Relaxed structures from a DFT study of La in place of Hf at the 180° domain wall on (010) in polar orthorhombic (Pca21) HfO2

They can include metastable forms and reference structures, such as a clean host or a free molecule. Learned potentials proposed many of the starting structures, and made any amorphous part.

The defect with the wall at one place (Hf71LaO144, charge -1), relaxed in r2SCAN+rVV10:
216
Lattice="5.0433 5.2312 0 -5.0433 5.2312 0 -0.0006 0.0002 45.3435" pbc="T T T"
O -1.318 1.558 0.013
O 1.214 3.771 0.021
O -1.31 4.088 0.004
O 3.734 4.088 0.004
O -3.837 6.301 0.005
O 1.206 6.301 0.006
O -1.318 6.789 0.013
O 1.214 9.002 0.021
Hf 0.029 2.525 1.221
Hf -2.5 5.321 1.219
Hf 2.543 5.321 1.219
Hf 0.029 7.756 1.221
O 1.752 1.884 2.239
O -0.768 5.949 2.235
O 4.276 5.949 2.235
O 1.752 7.115 2.239
O -0.845 3.368 2.829
O -3.365 4.465 2.828
O 1.678 4.465 2.828
O -0.845 8.6 2.829
Hf -2.574 2.76 3.887
Hf 2.47 2.76 3.887
Hf -0.053 5.073 3.884
Hf -0.053 10.304 3.884
O -1.294 1.407 4.86
O -3.815 6.422 4.86
O 1.228 6.422 4.86
O -1.294 6.638 4.86
O 1.221 3.817 5.237
O -1.3 4.012 5.236
O 3.743 4.012 5.236
O 1.221 9.048 5.237
Hf -0.034 2.44 6.226
Hf -2.557 5.385 6.227
Hf 2.487 5.385 6.227
Hf -0.035 7.671 6.226
O 1.793 1.915 7.196
O -0.728 5.907 7.196
O 4.315 5.907 7.196
O 1.792 7.146 7.196
O -0.742 3.297 7.908
O -3.263 4.523 7.908
O 1.78 4.523 7.908
O -0.742 8.528 7.908
Hf -2.567 2.769 8.907
Hf 2.476 2.769 8.907
Hf -0.046 5.048 8.906
Hf -0.046 10.28 8.906
O -1.298 1.378 9.849
O -3.819 6.437 9.849
O 1.224 6.437 9.85
O -1.298 6.609 9.85
O 1.212 3.824 10.255
O -1.309 3.99 10.256
O 3.734 3.989 10.256
O 1.212 9.055 10.256
Hf -0.042 2.427 11.234
Hf -2.565 5.384 11.235
Hf 2.479 5.384 11.235
Hf -0.042 7.658 11.235
O 1.796 1.914 12.189
O -0.726 5.895 12.192
O 4.319 5.894 12.19
O 1.796 7.145 12.191
O -0.739 3.286 12.914
O -3.261 4.52 12.915
O 1.784 4.519 12.914
O -0.737 8.516 12.915
Hf -2.572 2.765 13.917
Hf 2.471 2.762 13.917
Hf -0.05 5.04 13.917
Hf -0.051 10.273 13.916
O -1.302 1.37 14.843
O -3.82 6.433 14.845
O 1.222 6.431 14.848
O -1.301 6.599 14.852
O 1.203 3.819 15.257
O -1.319 3.985 15.255
O 3.724 3.978 15.254
O 1.204 9.053 15.262
Hf -0.05 2.416 16.244
Hf -2.573 5.378 16.247
Hf 2.479 5.376 16.246
Hf -0.049 7.652 16.241
O 1.787 1.911 17.191
O -0.736 5.896 17.202
O 4.334 5.872 17.168
O 1.791 7.14 17.186
O -0.761 3.299 17.899
O -3.263 4.533 17.933
O 1.773 4.513 17.917
O -0.737 8.513 17.915
Hf 2.478 2.743 18.926
Hf -2.597 2.76 18.918
Hf -0.058 5.023 18.919
Hf -0.066 10.278 18.941
O 3.72 6.602 19.733
O -3.826 6.437 19.899
O 1.203 6.428 19.858
O -1.31 6.575 19.878
O 1.2 3.787 20.249
O 3.705 3.955 20.237
O -1.314 3.943 20.281
O 1.195 9.041 20.288
Hf -0.07 2.412 21.243
Hf 2.427 5.35 21.23
Hf -2.548 5.347 21.271
Hf -0.049 7.636 21.279
O 4.207 5.896 21.973
O -0.728 5.825 22.219
O 1.71 7.043 22.32
O -3.369 6.966 22.402
O -3.015 4.358 22.905
O 1.797 4.459 22.91
O -0.819 8.41 22.898
O -0.631 3.089 23.053
La -4.953 5.315 23.914
Hf -2.49 2.676 24.006
Hf 2.547 2.729 24.011
Hf 0.048 5.118 23.961
O 1.263 6.383 25.105
O -1.222 6.657 25.142
O 1.216 3.792 25.193
O -1.274 4.149 25.2
O 3.692 4.081 25.246
O 1.308 8.906 25.288
O -1.351 1.512 25.427
O -3.694 6.6 25.474
Hf -2.586 5.135 26.444
Hf 2.441 5.186 26.407
Hf -0.129 7.964 26.393
Hf -0.051 2.771 26.451
O -1.794 3.405 27.518
O 3.221 3.374 27.497
O -4.365 4.58 27.453
O 0.698 4.576 27.454
O 0.745 7.148 28.046
O -1.781 6.032 28.074
O 3.221 5.987 28.124
O 0.681 1.955 28.17
Hf -0.047 0.193 29.095
Hf -0.037 5.429 29.092
Hf -2.567 7.737 29.112
Hf 2.489 7.724 29.095
O 1.222 3.873 30.111
O -1.294 4.07 30.118
O 3.743 4.063 30.124
O 1.22 9.089 30.101
O 1.199 1.244 30.512
O -1.328 1.444 30.507
O 1.19 6.482 30.482
O -1.323 6.675 30.484
Hf -0.049 2.816 31.439
Hf -2.571 5.101 31.439
Hf 2.469 5.109 31.44
Hf -0.051 8.049 31.438
O -1.874 3.343 32.453
O 3.166 3.345 32.45
O -4.394 4.566 32.453
O 0.648 4.571 32.452
O 0.631 1.963 33.168
O 3.156 5.948 33.17
O -1.884 5.952 33.162
O 0.638 7.191 33.161
Hf -0.055 0.201 34.12
Hf -0.055 5.433 34.12
Hf -2.578 7.71 34.118
Hf 2.468 7.708 34.12
O 1.213 3.869 35.108
O -1.308 4.038 35.108
O 3.735 4.037 35.108
O 1.213 9.099 35.108
O 1.197 1.249 35.511
O -1.325 1.425 35.513
O 1.197 6.481 35.511
O -1.325 6.657 35.51
Hf -2.574 5.092 36.449
Hf 2.469 5.092 36.449
Hf -0.052 2.811 36.45
Hf -0.053 8.042 36.45
O -1.877 3.339 37.456
O 3.166 3.339 37.456
O -4.397 4.561 37.456
O 0.646 4.561 37.456
O 0.628 1.953 38.166
O -1.893 5.945 38.166
O 3.15 5.944 38.166
O 0.628 7.184 38.166
Hf -0.067 0.189 39.13
Hf -0.067 5.42 39.13
Hf -2.588 7.706 39.129
Hf 2.455 7.706 39.129
O 1.201 3.848 40.128
O -1.32 4.044 40.127
O 3.723 4.043 40.127
O 1.201 9.079 40.128
O -1.333 1.44 40.503
O -3.854 6.452 40.503
O 1.189 6.452 40.503
O -1.333 6.671 40.502
Hf -0.049 2.787 41.473
Hf -2.572 5.1 41.47
Hf 2.472 5.1 41.47
Hf -0.049 8.018 41.473
O -1.775 3.399 42.539
O 3.269 3.399 42.539
O -4.295 4.487 42.538
O 0.749 4.487 42.538
O 0.662 1.91 43.127
O -1.857 5.977 43.123
O 3.186 5.977 43.123
O 0.662 7.141 43.127
Hf 2.392 2.539 44.137
Hf -0.137 5.335 44.134
Hf 4.906 5.335 44.134
Hf 2.392 7.77 44.137

The defect with the wall at one place (Hf71LaO144, charge -1), relaxed in r2SCAN+rVV10:
216
Lattice="5.0433 5.2312 0 -5.0433 5.2312 0 -0.0006 0.0002 45.3435" pbc="T T T"
O -1.315 1.557 0.01
O 1.226 3.77 0.018
O -1.296 4.088 0.016
O 3.748 4.088 0.016
O -3.836 6.301 0.009
O 1.207 6.301 0.009
O -1.315 6.788 0.01
O 1.226 9.001 0.018
Hf 0.029 2.531 1.216
Hf -2.494 5.326 1.216
Hf 2.549 5.326 1.216
Hf 0.029 7.762 1.216
O 1.756 1.895 2.237
O -0.766 5.96 2.237
O 4.278 5.96 2.237
O 1.756 7.127 2.237
O -0.838 3.376 2.831
O -3.36 4.479 2.831
O 1.684 4.479 2.831
O -0.838 8.607 2.831
Hf -2.573 2.771 3.882
Hf 2.47 2.771 3.882
Hf -0.051 5.083 3.881
Hf -0.051 10.315 3.881
O -1.297 1.418 4.861
O -3.818 6.436 4.861
O 1.225 6.436 4.861
O -1.297 6.649 4.861
O 1.222 3.829 5.238
O -1.3 4.025 5.238
O 3.744 4.025 5.238
O 1.222 9.06 5.238
Hf -0.038 2.454 6.223
Hf -2.56 5.399 6.223
Hf 2.484 5.399 6.223
Hf -0.038 7.686 6.223
O 1.788 1.93 7.196
O -0.733 5.923 7.197
O 4.31 5.923 7.197
O 1.788 7.161 7.197
O -0.746 3.312 7.909
O -3.268 4.541 7.909
O 1.776 4.541 7.909
O -0.746 8.543 7.909
Hf -2.575 2.787 8.902
Hf 2.469 2.787 8.902
Hf -0.053 5.065 8.902
Hf -0.053 10.296 8.902
O -1.308 1.395 9.849
O -3.83 6.456 9.849
O 1.213 6.456 9.85
O -1.308 6.626 9.85
O 1.205 3.843 10.256
O -1.317 4.009 10.256
O 3.727 4.008 10.257
O 1.205 9.074 10.257
Hf -0.053 2.447 11.23
Hf -2.575 5.404 11.23
Hf 2.469 5.404 11.23
Hf -0.053 7.678 11.23
O 1.785 1.935 12.189
O -0.738 5.917 12.191
O 4.307 5.916 12.189
O 1.785 7.166 12.19
O -0.75 3.306 12.914
O -3.273 4.544 12.915
O 1.772 4.544 12.915
O -0.748 8.537 12.916
Hf -2.588 2.79 13.912
Hf 2.456 2.787 13.912
Hf -0.065 5.063 13.913
Hf -0.066 10.295 13.912
O -1.32 1.392 14.841
O -3.839 6.458 14.842
O 1.203 6.458 14.846
O -1.319 6.622 14.85
O 1.188 3.845 15.257
O -1.335 4.008 15.255
O 3.709 4.002 15.255
O 1.188 9.079 15.262
Hf -0.067 2.441 16.237
Hf -2.592 5.405 16.242
Hf 2.46 5.404 16.238
Hf -0.067 7.678 16.236
O 1.776 1.942 17.183
O -0.751 5.92 17.196
O 4.317 5.897 17.164
O 1.778 7.17 17.179
O -0.775 3.32 17.9
O 1.753 4.544 17.917
O -3.284 4.563 17.934
O -0.753 8.536 17.921
Hf -2.624 2.795 18.915
Hf 2.447 2.784 18.92
Hf -0.084 5.048 18.912
Hf -0.094 10.305 18.938
O 3.683 6.62 19.729
O 1.17 6.472 19.836
O 1.185 1.25 19.872
O -1.345 6.599 19.861
O 3.677 3.982 20.244
O 1.175 3.836 20.261
O -1.342 3.966 20.269
O 1.171 9.096 20.305
Hf -0.092 2.434 21.226
Hf 2.394 5.402 21.228
Hf -2.558 5.396 21.253
Hf -0.074 7.652 21.253
O 4.194 5.926 21.963
O -0.674 5.822 22.157
O 1.673 1.804 22.331
O 1.746 7.143 22.255
O -0.847 8.39 22.901
O -0.63 3.168 23.043
O -2.968 4.465 22.958
O 1.821 4.522 22.967
Hf -0.039 5.049 23.949
La -0.009 10.41 23.879
Hf -2.53 2.756 23.992
Hf 2.469 2.772 24.002
O -1.252 6.591 24.926
O 1.233 6.423 24.958
O -1.346 1.506 25.168
O -3.705 6.568 25.172
O 1.196 3.864 25.336
O -1.265 4.058 25.346
O 1.309 8.982 25.411
O 3.676 3.916 25.453
Hf 2.467 5.384 26.343
Hf -0.051 7.688 26.308
Hf -0.015 2.511 26.399
Hf -2.531 5.356 26.36
O -0.911 6.049 27.456
O 4.102 6.041 27.519
O 1.579 6.996 27.494
O 1.551 1.739 27.619
O -0.791 3.401 28.003
O -3.262 4.442 27.997
O 1.726 4.427 27.954
O -0.724 8.596 28.004
Hf -2.459 2.673 28.997
Hf -4.919 5.171 28.979
Hf 0.083 5.159 28.994
Hf -2.411 7.948 28.996
O 1.305 3.688 30.238
O 3.833 4.203 30.242
O -1.334 1.507 30.315
O -1.217 4.186 30.254
O 1.204 6.368 30.275
O -1.318 6.719 30.282
O 1.304 8.904 30.256
O -3.86 6.362 30.352
Hf -0.057 2.718 31.433
Hf -2.586 5.135 31.444
Hf 2.463 5.154 31.432
Hf -0.073 7.954 31.436
O -1.788 3.352 32.496
O -4.316 4.501 32.5
O 0.732 4.514 32.483
O -1.801 8.581 32.477
O 0.749 1.885 33.107
O -1.763 5.988 33.091
O 3.277 5.979 33.099
O 0.761 7.107 33.084
Hf -0.015 0.162 34.107
Hf -0.014 5.388 34.099
Hf -2.539 7.707 34.102
Hf 2.506 7.704 34.103
O 1.241 3.828 35.118
O -1.279 4.038 35.119
O 3.762 4.036 35.115
O 1.242 9.056 35.121
O -1.304 1.418 35.496
O -3.822 6.447 35.497
O 1.217 6.444 35.489
O -1.303 6.65 35.49
Hf -0.03 2.786 36.448
Hf -2.551 5.078 36.448
Hf 2.491 5.079 36.447
Hf -0.031 8.015 36.447
O -1.843 3.326 37.463
O 3.199 3.326 37.461
O -4.366 4.538 37.462
O 0.678 4.538 37.462
O 0.659 1.931 38.161
O -1.861 5.934 38.16
O 3.18 5.933 38.161
O 0.661 7.161 38.159
Hf -0.045 0.171 39.124
Hf -0.045 5.402 39.124
Hf -2.567 7.693 39.124
Hf 2.477 7.692 39.124
O 1.222 3.831 40.131
O -1.299 4.032 40.131
O 3.744 4.032 40.13
O 1.222 9.062 40.131
O -1.316 1.428 40.502
O -3.838 6.435 40.502
O 1.205 6.435 40.502
O -1.316 6.659 40.502
Hf -0.033 2.774 41.468
Hf -2.554 5.088 41.468
Hf 2.489 5.088 41.468
Hf -0.033 8.005 41.468
O -1.752 3.391 42.544
O -4.273 4.471 42.544
O 0.77 4.471 42.544
O -1.752 8.623 42.544
O 0.675 1.894 43.124
O -1.846 5.968 43.123
O 3.197 5.968 43.123
O 0.675 7.125 43.124
Hf 2.396 2.534 44.131
Hf -0.126 5.327 44.13
Hf 4.917 5.327 44.131
Hf 2.396 7.765 44.131
